Relaxed point defects in Sr4Bi2O (I4mm)

Each is one defect in a periodic cell, named by the atoms that it adds and removes. Nearby atoms may have rearranged, and its site needn't be the most stable one. Unless it was free, the lattice is the bulk crystal's, which may come from another functional.

One interstitial Bi atom (Bi17O8Sr32, charge -1), relaxed in r2SCAN+rVV10:
57
Lattice="-9.9889 0 0 0 -9.9889 0 -4.9945 -4.9945 17.528" pbc="T T T"
Bi -7.491 -7.458 0.427
Bi -2.488 -7.456 0.426
Bi -7.491 -2.532 0.43
Bi -2.491 -2.535 0.428
O -9.983 -9.991 2.552
O -4.989 -9.991 2.586
Sr -7.488 -9.987 2.807
Sr -2.489 -9.989 2.8
Sr -9.981 -7.518 2.828
Sr -4.99 -7.509 2.791
Sr -7.485 -4.999 2.804
Sr -2.495 -4.997 2.802
Sr -9.983 -2.473 2.828
Sr -4.99 -2.482 2.792
O -9.984 -4.996 3.018
O -4.99 -4.996 3.028
Bi -7.471 -7.513 5.206
Bi -2.503 -7.509 5.186
Bi -7.473 -2.483 5.19
Bi -2.503 -2.491 5.204
Sr -4.991 -4.999 5.55
Sr -9.979 -4.999 5.605
Sr -4.982 -9.989 5.97
Sr -9.985 -9.989 6.055
Sr -2.689 -7.147 8.431
Sr -7.297 -2.814 8.443
Sr -7.313 -7.181 8.475
Sr -2.678 -2.815 8.474
Bi -11.509 -9.968 9.006
Bi -8.494 -9.997 9.012
Bi -9.989 -4.991 9.168
Bi -5.008 -9.985 9.278
Bi -5.002 -4.992 9.321
Sr -9.986 -12.262 11.435
Sr -9.995 -7.719 11.435
Sr -4.998 -12.533 11.753
Sr -4.989 -7.446 11.753
Sr -12.377 -4.994 11.796
Sr -7.601 -4.993 11.8
Sr -12.651 -9.988 11.923
Sr -7.329 -9.987 11.921
O -12.491 -12.519 12.046
O -7.484 -7.457 12.042
O -7.487 -12.519 12.053
O -12.489 -7.457 12.06
Bi -9.99 -9.991 14.043
Bi -9.988 -4.995 14.109
Bi -4.994 -4.995 14.124
Bi -4.993 -9.99 14.216
Sr -12.423 -12.528 14.55
Sr -7.55 -7.448 14.544
Sr -7.554 -12.534 14.55
Sr -12.425 -7.448 14.552
Sr -9.987 -9.991 17.337
Sr -4.991 -9.993 17.413
Sr -9.985 -4.991 17.483
Sr -4.991 -4.991 17.477

One interstitial Bi atom (Bi17O8Sr32, charge -3, atomic moments summing to 0.5 μB), relaxed in r2SCAN+rVV10:
57
Lattice="-9.9889 0 0 0 -9.9889 0 -4.9945 -4.9945 17.528" pbc="T T T"
Bi -2.489 -4.735 0.013
Bi -2.5 -1.598 0.405
Bi -2.52 -8.017 0.485
Bi -7.491 -2.46 0.534
Bi -7.5 -7.573 0.582
Sr -10.102 -2.536 2.805
Sr -4.887 -2.53 2.812
Sr -10.008 -7.519 2.918
Sr -4.982 -7.522 2.918
Sr -7.496 -10.052 3.07
Sr -2.501 -5.09 3.105
Sr -7.494 -4.989 3.077
Sr -2.499 -9.963 3.169
O -9.961 -10.02 3.338
O -5.028 -10.02 3.344
O -9.974 -5.027 3.347
O -5.014 -5.025 3.345
Bi -7.495 -7.524 5.368
Bi -2.5 -7.517 5.43
Bi -7.497 -2.52 5.36
Bi -2.499 -2.538 5.378
Sr -9.959 -10.036 5.818
Sr -5.028 -10.034 5.82
Sr -9.981 -4.997 5.824
Sr -5.004 -5 5.824
Sr -7.486 -7.49 8.707
Sr -2.497 -7.499 8.742
Sr -7.49 -2.509 8.706
Sr -2.496 -2.499 8.729
Bi -10.005 -9.991 9.16
Bi -4.971 -9.99 9.161
Bi -10.002 -4.999 9.176
Bi -4.978 -4.998 9.175
O -7.489 -12.49 11.24
O -7.49 -7.495 11.252
O -12.485 -12.501 11.406
O -12.484 -7.489 11.424
Sr -9.969 -12.488 11.54
Sr -5.01 -12.491 11.541
Sr -7.488 -9.993 11.487
Sr -7.488 -4.996 11.547
Sr -12.483 -9.996 11.552
Sr -9.97 -7.494 11.556
Sr -5.011 -7.494 11.553
Sr -12.485 -4.998 11.559
Bi -9.988 -10 13.861
Bi -4.99 -10.001 13.853
Bi -9.932 -4.993 13.923
Bi -5.042 -4.99 13.926
Sr -12.493 -12.546 14.548
Sr -12.478 -7.445 14.558
Sr -7.478 -12.3 14.816
Sr -7.493 -7.635 14.804
Sr -14.419 -10.06 17.091
Sr -10.546 -10.051 17.103
Sr -14.732 -4.951 17.211
Sr -10.256 -4.96 17.209

One interstitial Bi atom (Bi17O8Sr32, charge +2, atomic moments summing to 0.6 μB), loosely relaxed in r2SCAN+rVV10:
57
Lattice="-9.9889 0 0 0 -9.9889 0 -4.9945 -4.9945 17.528" pbc="T T T"
Sr -5.058 -4.994 -0.002
Sr -0.073 -4.992 0.006
Bi -7.572 -7.563 0.514
Bi -2.579 -7.533 0.454
Bi -7.572 -2.418 0.513
Bi -2.574 -2.45 0.451
O -10.064 -4.993 2.609
O -5.075 -4.995 2.579
Sr -2.607 -9.988 2.759
Sr -7.568 -4.992 2.764
Sr -2.581 -4.993 2.812
Sr -10.085 -7.479 2.88
Sr -5.068 -7.481 2.885
Sr -10.083 -2.509 2.881
Sr -5.068 -2.51 2.878
Sr -7.587 -9.989 3.053
O -10.122 -9.988 3.155
O -5.065 -9.991 3.184
Bi -2.593 -7.363 5.311
Bi -2.604 -2.628 5.311
Bi -7.546 -7.263 5.368
Bi -7.544 -2.723 5.368
Sr -10.598 -9.991 5.622
Sr -4.734 -9.996 5.704
Sr -10.137 -4.998 5.994
Sr -4.967 -4.999 6.012
Bi -7.775 -9.985 6.911
Sr -2.53 -7.452 8.812
Sr -2.535 -2.536 8.813
Sr -7.459 -7.281 8.929
Sr -7.458 -2.706 8.922
Bi -10.03 -9.98 9.175
Bi -4.961 -9.984 9.211
Bi -10.013 -4.994 9.296
Bi -4.975 -4.993 9.32
O -12.488 -12.473 11.472
O -7.498 -12.498 11.518
O -12.49 -7.505 11.484
O -7.501 -7.479 11.528
Sr -7.498 -9.989 11.621
Sr -10.008 -12.5 11.676
Sr -4.987 -12.481 11.694
Sr -12.499 -9.99 11.703
Sr -10.01 -7.476 11.684
Sr -4.987 -7.497 11.697
Sr -12.495 -4.995 11.694
Sr -7.496 -4.993 11.787
Bi -10.002 -9.992 14.075
Bi -5.006 -9.99 14.098
Bi -10.02 -4.992 14.092
Bi -4.989 -4.995 14.099
Sr -12.505 -12.482 14.699
Sr -7.511 -12.461 14.658
Sr -12.509 -7.499 14.696
Sr -7.515 -7.519 14.653
Sr -10.097 -4.993 17.383
Sr -5.041 -4.992 17.404

One interstitial Bi atom (Bi17O8Sr32, charge -2, atomic moments summing to 0.2 μB), relaxed in r2SCAN+rVV10:
57
Lattice="-9.9889 0 0 0 -9.9889 0 -4.9945 -4.9945 17.528" pbc="T T T"
Bi -7.478 -7.439 0.429
Bi -2.49 -7.44 0.394
Bi -7.478 -2.551 0.427
Bi -2.493 -2.549 0.393
O -9.966 -9.99 2.493
O -4.993 -9.991 2.524
Sr -2.483 -9.99 2.735
Sr -7.48 -9.991 2.815
Sr -9.973 -7.518 2.831
Sr -4.986 -7.511 2.806
Sr -2.487 -4.995 2.791
Sr -9.972 -2.472 2.829
Sr -4.986 -2.481 2.808
Sr -7.479 -4.996 2.89
O -9.987 -4.996 3.016
O -4.972 -4.996 3.023
Bi -2.493 -7.579 5.119
Bi -2.487 -2.414 5.122
Bi -7.463 -7.532 5.219
Bi -7.463 -2.465 5.217
Sr -4.883 -5.002 5.614
Sr -10.091 -4.991 5.672
Sr -4.899 -9.985 5.989
Sr -10.025 -9.994 6.057
Sr -2.634 -7.026 8.333
Sr -2.635 -2.946 8.341
Sr -7.308 -7.196 8.47
Sr -7.302 -2.782 8.463
Bi -11.689 -9.981 8.955
Bi -8.642 -9.987 9.068
Bi -9.933 -4.985 9.21
Bi -5.093 -9.995 9.279
Bi -5.021 -4.993 9.35
Sr -9.999 -12.277 11.438
Sr -10.002 -7.697 11.438
Sr -4.982 -12.541 11.742
Sr -4.98 -7.443 11.738
Sr -12.375 -4.993 11.81
Sr -7.587 -4.996 11.809
Sr -12.65 -9.991 11.928
Sr -7.33 -9.991 11.924
O -12.484 -12.516 12.096
O -7.481 -12.514 12.059
O -12.485 -7.462 12.092
O -7.479 -7.465 12.058
Bi -9.988 -9.991 14.065
Bi -9.987 -4.994 14.139
Bi -4.985 -4.995 14.149
Bi -4.994 -9.99 14.22
Sr -7.543 -12.535 14.546
Sr -7.543 -7.447 14.545
Sr -12.424 -12.535 14.569
Sr -12.423 -7.44 14.565
Sr -9.992 -9.99 17.334
Sr -4.978 -9.99 17.425
Sr -14.959 -4.993 17.474
Sr -9.994 -4.995 17.486

One interstitial Bi atom (Bi17O8Sr32, charge -4, atomic moments summing to 0.2 μB), relaxed in r2SCAN+rVV10:
57
Lattice="-9.9889 0 0 0 -9.9889 0 -4.9945 -4.9945 17.528" pbc="T T T"
Bi -2.488 -4.117 0.229
Bi -2.482 -1.066 0.265
Bi -7.506 -2.546 0.505
Bi -2.557 -7.578 0.566
Bi -7.444 -7.545 0.737
Sr -10.207 -2.558 2.625
Sr -4.772 -2.557 2.663
Sr -5.033 -7.551 3.039
Sr -9.938 -7.55 3.005
Sr -7.495 -10.155 3.064
Sr -7.491 -4.948 3.066
Sr -2.496 -9.891 3.18
Sr -2.497 -5.214 3.173
O -9.968 -5.056 3.349
O -5.016 -10.058 3.361
O -9.968 -10.042 3.355
O -5.013 -5.044 3.362
Bi -2.493 -2.56 5.33
Bi -7.499 -7.548 5.4
Bi -7.496 -2.559 5.375
Bi -2.493 -7.55 5.497
Sr -9.954 -10.109 5.81
Sr -5.036 -10.118 5.811
Sr -9.954 -4.984 5.806
Sr -5.028 -4.98 5.813
Sr -7.506 -7.525 8.7
Sr -7.502 -2.532 8.718
Sr -2.488 -2.529 8.718
Sr -12.472 -7.528 8.76
Bi -4.977 -10.028 9.144
Bi -4.978 -5.02 9.148
Bi -10.008 -10.025 9.168
Bi -10.005 -5.024 9.167
O -7.49 -12.517 11.243
O -7.502 -7.524 11.211
O -12.49 -12.521 11.342
O -12.474 -7.523 11.365
Sr -5.007 -12.517 11.52
Sr -7.496 -10.016 11.515
Sr -5.012 -7.524 11.505
Sr -7.496 -5.027 11.526
Sr -9.977 -12.519 11.58
Sr -12.482 -10.024 11.568
Sr -9.97 -7.52 11.569
Sr -12.485 -5.023 11.564
Bi -5.032 -9.97 13.833
Bi -5.042 -5.082 13.836
Bi -9.945 -10.036 13.902
Bi -9.938 -5.013 13.905
Sr -12.596 -12.527 14.63
Sr -12.51 -7.523 14.622
Sr -7.326 -12.495 14.807
Sr -7.476 -7.542 14.81
Sr -14.636 -14.714 17.069
Sr -14.598 -10.338 17.07
Sr -10.404 -10.201 17.144
Sr -10.377 -14.868 17.153

One interstitial Sr atom (Bi16O8Sr33, charge +2), loosely relaxed in r2SCAN+rVV10:
57
Lattice="-9.9889 0 0 0 -9.9889 0 -4.9945 -4.9945 17.528" pbc="T T T"
Bi -7.488 -7.472 0.39
Bi -2.498 -7.443 0.445
Bi -7.494 -2.516 0.389
Bi -2.499 -2.544 0.445
O -9.994 -9.989 2.595
O -4.986 -9.989 2.601
Sr -7.489 -4.995 2.644
Sr -7.49 -9.99 2.764
Sr -2.495 -9.99 2.801
Sr -9.987 -7.508 2.811
Sr -4.99 -7.508 2.815
Sr -9.99 -2.483 2.814
Sr -4.991 -2.483 2.812
Sr -2.497 -4.996 2.92
O -9.948 -4.996 3.024
O -5.031 -4.995 3.033
Bi -7.489 -7.602 5.239
Bi -7.492 -2.391 5.239
Bi -2.493 -7.578 5.302
Bi -2.497 -2.413 5.303
Sr -9.592 -4.998 5.516
Sr -5.387 -4.996 5.519
Sr -9.967 -9.985 5.885
Sr -5.009 -9.998 5.881
Sr -2.495 -4.997 7.174
Sr -7.485 -12.472 8.728
Sr -7.497 -7.511 8.73
Sr -12.49 -12.14 8.914
Sr -12.482 -7.841 8.913
Bi -9.953 -5 9.109
Bi -5.027 -4.996 9.109
Bi -9.935 -9.997 9.238
Bi -5.046 -9.987 9.236
O -7.49 -12.501 11.407
O -7.49 -7.486 11.405
O -12.487 -12.46 11.472
O -12.483 -7.526 11.471
Sr -9.966 -12.497 11.623
Sr -5.015 -12.494 11.627
Sr -7.489 -9.993 11.629
Sr -9.966 -7.489 11.627
Sr -5.014 -7.489 11.623
Sr -12.486 -4.998 11.551
Sr -7.49 -4.998 11.582
Sr -12.485 -9.992 11.815
Bi -9.957 -9.996 14.035
Bi -5.02 -9.993 14.039
Bi -9.98 -5 14.017
Bi -4.995 -5 14.016
Sr -12.483 -12.539 14.599
Sr -7.488 -12.511 14.632
Sr -7.486 -7.477 14.632
Sr -12.481 -7.447 14.599
Sr -9.958 -9.989 17.346
Sr -5.026 -9.99 17.352
Sr -9.978 -4.994 17.481
Sr -5.004 -4.996 17.48

One interstitial Sr atom (Bi16O8Sr33, charge +1, atomic moments summing to 0.3 μB), relaxed in r2SCAN+rVV10:
57
Lattice="-9.9889 0 0 0 -9.9889 0 -4.9945 -4.9945 17.528" pbc="T T T"
Bi -7.49 -7.463 0.382
Bi -2.497 -7.437 0.432
Bi -2.498 -2.551 0.434
Bi -7.493 -2.523 0.38
O -9.995 -9.989 2.559
O -4.985 -9.988 2.562
Sr -7.489 -4.993 2.668
Sr -7.49 -9.988 2.767
Sr -2.496 -9.989 2.808
Sr -9.993 -7.506 2.818
Sr -4.988 -7.505 2.822
Sr -9.99 -2.483 2.819
Sr -4.989 -2.482 2.816
O -9.946 -4.996 3.028
O -5.034 -4.993 3.033
Sr -2.497 -4.992 2.963
Bi -7.489 -7.617 5.23
Bi -7.489 -2.376 5.231
Bi -2.494 -7.597 5.303
Bi -2.495 -2.398 5.303
Sr -9.593 -5.005 5.554
Sr -5.383 -4.987 5.557
Sr -9.982 -9.979 5.908
Sr -4.993 -10.003 5.906
Sr -2.496 -4.998 7.178
Sr -7.502 -7.491 8.717
Sr -7.481 -2.503 8.714
Sr -12.497 -12.142 8.88
Sr -12.472 -7.84 8.878
Bi -9.943 -4.997 9.118
Bi -5.043 -4.998 9.116
Bi -9.927 -9.995 9.249
Bi -5.056 -9.99 9.25
O -12.486 -12.463 11.5
O -7.49 -12.503 11.458
O -12.484 -7.527 11.497
O -7.492 -7.488 11.453
Sr -12.483 -4.999 11.505
Sr -9.97 -12.501 11.613
Sr -5.01 -12.503 11.619
Sr -7.489 -9.994 11.62
Sr -9.971 -7.485 11.618
Sr -5.01 -7.485 11.614
Sr -7.49 -5 11.574
Sr -12.484 -9.994 11.782
Bi -9.962 -9.996 14.041
Bi -5.013 -9.994 14.041
Bi -9.985 -5 14.019
Bi -4.993 -5.001 14.022
Sr -12.484 -12.548 14.58
Sr -7.489 -12.513 14.608
Sr -7.485 -7.473 14.611
Sr -12.482 -7.438 14.583
Sr -9.953 -9.988 17.348
Sr -5.031 -9.988 17.352
Sr -9.977 -4.993 17.479
Sr -5.003 -4.994 17.477

O in place of one Bi atom (Bi15O9Sr32, charge +1), loosely relaxed in r2SCAN+rVV10:
56
Lattice="-9.9889 0 0 0 -9.9889 0 -4.9945 -4.9945 17.528" pbc="T T T"
Sr -0.002 -9.982 -0.001
Sr -4.994 -4.997 0.101
Bi -7.475 -7.472 0.392
Bi -2.511 -7.474 0.39
Bi -7.473 -2.511 0.4
Bi -2.512 -2.509 0.389
O -4.995 -4.994 2.597
O -9.988 -9.99 2.751
Sr -7.483 -9.986 2.812
O -4.994 -9.989 2.783
Sr -2.505 -9.985 2.811
Sr -9.99 -7.484 2.807
Sr -4.991 -7.5 2.839
O -9.989 -4.995 2.784
Sr -7.501 -4.991 2.843
Sr -2.489 -4.993 2.841
Sr -9.988 -2.507 2.812
Sr -4.993 -2.488 2.848
Bi -2.499 -7.486 5.249
Bi -7.483 -2.503 5.248
Bi -2.499 -2.503 5.249
Bi -7.484 -7.486 5.25
Sr -9.986 -9.989 5.718
Sr -4.99 -9.99 5.798
Sr -9.988 -4.991 5.801
Sr -4.99 -4.992 5.89
Sr -7.527 -7.519 8.596
Sr -2.469 -7.518 8.597
Sr -7.526 -2.461 8.592
Sr -2.468 -2.461 8.595
Bi -9.99 -9.982 9.083
Bi -5 -9.979 9.23
Bi -9.994 -4.988 9.229
Bi -4.996 -4.987 9.274
Sr -4.995 -12.428 11.659
Sr -4.994 -7.548 11.657
Sr -12.429 -4.988 11.659
Sr -7.553 -4.99 11.658
Sr -9.987 -12.323 11.799
Sr -12.328 -9.98 11.795
Sr -7.65 -9.987 11.799
Sr -9.991 -7.645 11.795
O -12.483 -12.477 12.023
O -7.493 -12.481 12.024
O -12.486 -7.486 12.018
O -7.496 -7.491 12.016
O -9.989 -9.983 12.642
Bi -4.999 -9.987 14.128
Bi -9.988 -4.99 14.133
Bi -4.991 -4.99 14.072
Sr -12.638 -12.637 14.542
Sr -7.341 -7.339 14.54
Sr -7.337 -12.635 14.558
Sr -12.642 -7.332 14.552
Sr -4.995 -9.989 17.491
Sr -9.988 -4.987 17.486

O in place of one Sr atom (Bi16O9Sr31, charge -2), relaxed in r2SCAN+rVV10:
56
Lattice="-9.9889 0 0 0 -9.9889 0 -4.9945 -4.9945 17.528" pbc="T T T"
Sr -9.968 -9.856 0.113
Sr -9.961 -5.12 0.113
Bi -7.428 -7.488 0.305
Bi -2.508 -7.484 0.289
Bi -7.508 -2.487 0.416
Bi -2.41 -2.498 0.385
O -4.957 -9.982 2.503
O -4.96 -4.993 2.517
Sr -4.937 -7.489 2.596
O -9.941 -10.072 2.75
O -9.937 -4.901 2.738
Sr -4.938 -2.49 2.736
Sr -7.524 -9.849 2.78
Sr -2.365 -9.822 2.802
Sr -2.361 -5.152 2.805
Sr -7.523 -5.122 2.773
Sr -9.957 -2.492 2.917
Bi -7.454 -2.485 5.25
Bi -2.443 -2.497 5.244
Bi -2.845 -7.488 5.314
Bi -6.852 -7.484 5.37
Sr -9.946 -9.603 5.662
Sr -9.9 -5.41 5.67
Sr -4.899 -10.21 5.89
Sr -4.905 -4.772 5.866
O -8.949 -7.524 6.256
Sr -7.774 -7.508 8.47
Sr -2.608 -7.49 8.715
Sr -7.604 -2.497 8.67
Sr -2.518 -2.502 8.68
Bi -10.099 -10.018 9.131
Bi -10.09 -4.973 9.125
Bi -5.097 -10.007 9.18
Bi -5.097 -4.982 9.171
O -12.581 -7.494 11.352
O -12.562 -12.491 11.47
O -7.577 -12.491 11.458
Sr -7.577 -9.978 11.548
O -7.588 -7.496 11.549
Sr -5.103 -7.493 11.531
Sr -7.576 -5.015 11.545
Sr -10.068 -12.49 11.578
Sr -5.076 -12.491 11.565
Sr -12.577 -9.988 11.568
Sr -10.071 -7.495 11.561
Sr -12.577 -5.002 11.569
Bi -10.069 -9.976 13.991
Bi -5.058 -9.992 14.027
Bi -10.068 -5.015 13.989
Bi -5.06 -5.002 14.028
Sr -7.552 -12.489 14.546
Sr -12.543 -12.491 14.559
Sr -7.517 -7.494 14.585
Sr -12.592 -7.495 14.665
Sr -9.959 -9.944 17.479
Sr -9.952 -5.033 17.477

O in place of one Sr atom (Bi16O9Sr31, charge -4), loosely relaxed in r2SCAN+rVV10:
56
Lattice="-9.9889 0 0 0 -9.9889 0 -4.9945 -4.9945 17.528" pbc="T T T"
Sr -4.929 -9.985 0.01
Sr -9.888 -4.998 -0.001
Bi -7.421 -7.513 0.416
Bi -2.414 -7.518 0.372
Bi -7.424 -2.475 0.424
Bi -2.414 -2.476 0.374
O -4.937 -4.994 2.436
O -9.896 -9.991 2.456
O -4.91 -9.989 2.606
O -9.888 -4.995 2.595
Sr -2.428 -4.999 2.655
Sr -4.915 -7.482 2.779
Sr -7.399 -4.996 2.778
Sr -4.916 -2.505 2.785
Sr -2.371 -9.988 2.913
Sr -9.897 -7.524 2.892
Sr -9.9 -2.466 2.896
Sr -7.434 -9.988 2.983
Bi -2.462 -7.288 5.056
Bi -2.465 -2.704 5.062
Bi -7.336 -2.59 5.246
Bi -7.331 -7.401 5.25
Sr -9.971 -4.999 5.816
Sr -4.863 -4.997 5.905
Sr -4.678 -9.991 5.951
O -2.908 -9.99 7.314
Sr -2.375 -11.94 8.262
Sr -2.382 -8.04 8.262
Sr -7.52 -12.399 8.54
Sr -7.524 -7.576 8.543
Bi -9.955 -4.991 9.216
Bi -5.033 -4.995 9.245
Bi -9.851 -9.984 9.416
Bi -5.225 -9.995 9.441
Sr -12.491 -4.996 11.548
Sr -9.991 -12.494 11.702
Sr -4.986 -12.482 11.662
Sr -12.485 -9.989 11.748
Sr -9.991 -7.488 11.703
Sr -4.989 -7.501 11.669
Sr -7.484 -4.997 11.688
Sr -7.523 -9.991 11.862
O -12.479 -12.493 12.005
O -7.492 -12.517 12.029
O -12.481 -7.486 12.004
O -7.493 -7.464 12.027
Bi -4.975 -9.993 14.149
Bi -9.995 -4.993 14.099
Bi -4.966 -4.995 14.083
Bi -10.012 -9.993 14.158
Sr -12.479 -12.522 14.539
Sr -12.479 -7.461 14.534
Sr -7.471 -12.523 14.557
Sr -7.469 -7.457 14.553
Sr -9.945 -9.994 17.472
Sr -14.895 -4.991 17.486

O in place of one Sr atom (Bi16O9Sr31, charge -3, atomic moments summing to 0.7 μB), relaxed in r2SCAN+rVV10:
56
Lattice="-9.9889 0 0 0 -9.9889 0 -4.9945 -4.9945 17.528" pbc="T T T"
Sr -9.994 -9.881 0.058
Sr -9.986 -5.096 0.059
Bi -2.516 -7.488 0.245
Bi -7.425 -7.487 0.276
Bi -7.488 -2.491 0.4
Bi -2.46 -2.497 0.359
O -9.966 -10.107 2.54
O -4.96 -9.985 2.531
O -4.963 -4.991 2.542
O -9.965 -4.872 2.547
Sr -4.938 -7.49 2.612
Sr -7.58 -5.145 2.749
Sr -4.948 -2.492 2.742
Sr -7.582 -9.831 2.754
Sr -2.349 -9.808 2.776
Sr -2.348 -5.169 2.781
Sr -9.987 -2.494 2.881
Bi -7.101 -7.491 5.169
Bi -7.461 -2.488 5.171
Bi -2.756 -7.491 5.263
Bi -2.467 -2.499 5.253
Sr -4.95 -4.91 5.731
Sr -4.946 -10.074 5.75
Sr -9.966 -9.553 5.772
Sr -9.948 -5.444 5.775
O -9.39 -7.503 6.685
Sr -7.785 -7.498 8.371
Sr -7.588 -2.502 8.475
Sr -12.422 -7.488 8.667
Sr -2.503 -2.504 8.685
Bi -5.095 -10.008 9.133
Bi -5.094 -4.977 9.127
Bi -10.015 -10.073 9.212
Bi -10.01 -4.916 9.214
O -12.527 -7.495 11.288
O -12.543 -12.491 11.467
Sr -5.047 -7.494 11.519
Sr -10.038 -12.49 11.643
Sr -5.043 -12.491 11.59
Sr -12.543 -9.985 11.557
Sr -7.537 -9.988 11.627
Sr -10.034 -7.495 11.623
Sr -12.541 -5.005 11.554
Sr -7.537 -5.004 11.622
O -7.535 -12.492 11.875
O -7.538 -7.497 11.875
Bi -10.081 -9.97 14.031
Bi -4.984 -9.98 14.032
Bi -10.079 -5.021 14.031
Bi -4.985 -5.01 14.031
Sr -7.523 -12.489 14.481
Sr -7.49 -7.498 14.503
Sr -12.525 -12.489 14.562
Sr -12.559 -7.497 14.675
Sr -9.959 -9.948 17.475
Sr -9.954 -5.027 17.473

Bi in place of one O atom (Bi17O7Sr32, charge -1), relaxed in r2SCAN+rVV10:
56
Lattice="-9.9889 0 0 0 -9.9889 0 -4.9945 -4.9945 17.528" pbc="T T T"
Bi -7.484 -7.482 0.401
Bi -2.498 -7.493 0.419
Bi -7.492 -2.499 0.42
Bi -2.507 -2.505 0.402
O -4.997 -9.99 2.355
O -9.988 -4.998 2.354
O -4.994 -4.994 2.528
Bi -9.986 -9.995 2.721
Sr -4.998 -7.431 2.695
Sr -7.432 -4.995 2.695
Sr -2.559 -4.993 2.695
Sr -4.995 -2.558 2.696
Sr -7.147 -9.988 3.092
Sr -2.838 -9.984 3.067
Sr -9.994 -7.154 3.072
Sr -9.989 -2.846 3.088
Bi -7.404 -7.407 5.38
Bi -2.585 -7.405 5.368
Bi -7.401 -2.589 5.372
Bi -2.581 -2.585 5.378
Sr -9.988 -9.993 5.955
Sr -4.991 -4.997 5.961
Sr -4.986 -9.996 6.135
Sr -9.982 -5.002 6.127
Sr -12.489 -12.483 8.804
Sr -7.492 -12.485 8.807
Sr -12.488 -7.494 8.804
Sr -7.494 -7.494 8.804
Bi -9.992 -9.988 9.243
Bi -4.995 -9.987 9.299
Bi -9.992 -4.995 9.304
Bi -4.998 -4.993 9.267
O -12.487 -12.487 11.467
O -7.494 -12.487 11.456
O -12.487 -7.493 11.454
O -7.494 -7.493 11.469
Sr -9.99 -12.478 11.636
Sr -4.996 -12.485 11.649
Sr -12.48 -9.989 11.635
Sr -7.5 -9.99 11.635
Sr -9.991 -7.501 11.638
Sr -4.995 -7.494 11.648
Sr -12.487 -4.996 11.65
Sr -7.493 -4.995 11.652
Bi -9.987 -9.993 14.017
Bi -4.994 -9.99 14.035
Bi -9.99 -4.995 14.035
Bi -4.992 -4.997 13.98
Sr -12.472 -12.476 14.661
Sr -7.505 -12.473 14.677
Sr -12.472 -7.507 14.679
Sr -7.501 -7.506 14.66
Sr -4.997 -4.991 17.248
Sr -9.99 -9.988 17.393
Sr -4.994 -9.987 17.439
Sr -9.995 -4.995 17.44

Bi in place of one O atom (Bi17O7Sr32, charge -2, atomic moments summing to 0.3 μB), loosely relaxed in r2SCAN+rVV10:
56
Lattice="-9.9889 0 0 0 -9.9889 0 -4.9945 -4.9945 17.528" pbc="T T T"
Bi -7.489 -7.463 0.391
Bi -2.49 -7.469 0.403
Bi -7.498 -2.517 0.407
Bi -2.499 -2.521 0.388
O -4.993 -9.988 2.059
O -9.988 -4.995 2.366
O -4.994 -4.992 2.548
Sr -4.991 -7.477 2.715
Sr -7.424 -5 2.725
Sr -2.565 -4.986 2.724
Sr -4.996 -2.51 2.717
Bi -9.99 -9.988 2.782
Sr -7.072 -9.98 3.052
Sr -2.918 -9.99 3.058
Sr -10.002 -7.143 3.113
Sr -9.98 -2.844 3.106
Bi -7.434 -7.382 5.395
Bi -2.571 -7.385 5.392
Bi -7.417 -2.599 5.39
Bi -2.553 -2.605 5.394
Sr -4.993 -4.994 5.945
Sr -9.983 -9.995 5.971
Sr -9.985 -4.992 6.141
Sr -4.996 -9.985 6.161
Sr -12.483 -7.486 8.789
Sr -7.498 -7.485 8.792
Sr -12.488 -2.505 8.79
Sr -7.494 -2.511 8.792
Bi -9.992 -9.991 9.261
Bi -9.991 -4.998 9.321
Bi -4.998 -4.997 9.274
Bi -4.995 -9.992 9.354
O -12.488 -12.489 11.47
O -7.494 -12.49 11.465
O -12.487 -7.496 11.457
O -7.494 -7.497 11.474
Sr -9.99 -12.48 11.633
Sr -12.48 -9.991 11.646
Sr -7.5 -9.993 11.644
Sr -9.991 -7.504 11.636
Sr -12.492 -4.998 11.644
Sr -7.489 -4.998 11.648
Sr -4.996 -12.491 11.659
Sr -4.995 -7.493 11.655
Bi -9.987 -9.997 14.025
Bi -4.995 -9.992 14.041
Bi -9.991 -4.999 13.975
Bi -4.992 -5.001 13.999
Sr -12.477 -12.474 14.669
Sr -7.498 -12.468 14.679
Sr -12.48 -7.515 14.682
Sr -7.492 -7.517 14.669
Sr -9.985 -4.995 17.297
Sr -5 -4.989 17.29
Sr -9.99 -9.986 17.428
Sr -4.994 -9.991 17.457

Bi in place of one Sr atom (Bi17O8Sr31, charge +1), loosely relaxed in r2SCAN+rVV10:
56
Lattice="-9.9889 0 0 0 -9.9889 0 -4.9945 -4.9945 17.528" pbc="T T T"
Bi -7.555 -7.558 0.366
Bi -2.418 -7.57 0.42
Bi -7.573 -2.416 0.417
Bi -2.431 -2.434 0.364
O -4.994 -4.996 2.447
O -4.993 -9.991 2.698
O -9.987 -4.995 2.696
Sr -4.989 -7.496 2.848
Sr -7.494 -4.993 2.849
Sr -2.493 -4.999 2.846
Sr -4.995 -2.495 2.846
Sr -7.517 -9.986 2.875
Sr -2.466 -9.991 2.867
Sr -9.987 -7.522 2.868
Sr -9.991 -2.471 2.875
O -9.99 -9.988 3.308
Bi -2.537 -7.451 5.305
Bi -7.442 -7.45 5.304
Bi -7.442 -2.545 5.304
Bi -2.539 -2.546 5.304
Sr -9.986 -9.993 5.779
Sr -4.988 -9.991 5.86
Sr -9.985 -5 5.858
Sr -4.99 -4.999 6.027
Sr -7.508 -12.469 8.734
Sr -2.487 -12.471 8.719
Sr -12.475 -7.505 8.736
Sr -7.509 -7.507 8.719
Bi -9.992 -9.989 9.217
Bi -4.998 -9.99 9.207
Bi -9.99 -4.994 9.208
Bi -4.998 -4.991 9.33
O -7.49 -12.491 11.548
O -12.492 -7.489 11.55
O -12.49 -12.49 11.592
Sr -9.988 -12.478 11.642
Sr -4.997 -12.445 11.637
Sr -12.479 -9.988 11.64
Sr -7.502 -9.993 11.642
Sr -9.993 -7.502 11.641
O -7.49 -7.489 11.593
Sr -4.995 -7.534 11.637
Sr -12.446 -4.997 11.636
Sr -7.534 -4.994 11.638
Bi -9.989 -9.991 14.08
Bi -4.994 -9.991 14.09
Bi -9.989 -4.997 14.089
Bi -4.993 -4.997 14.135
Sr -12.468 -12.469 14.557
Sr -7.509 -12.47 14.601
Sr -12.466 -7.514 14.597
Sr -7.51 -7.513 14.557
Bi -4.975 -5.019 17.232
Sr -9.986 -9.995 17.487
Sr -4.997 -9.99 17.512
Sr -9.985 -4.992 17.514
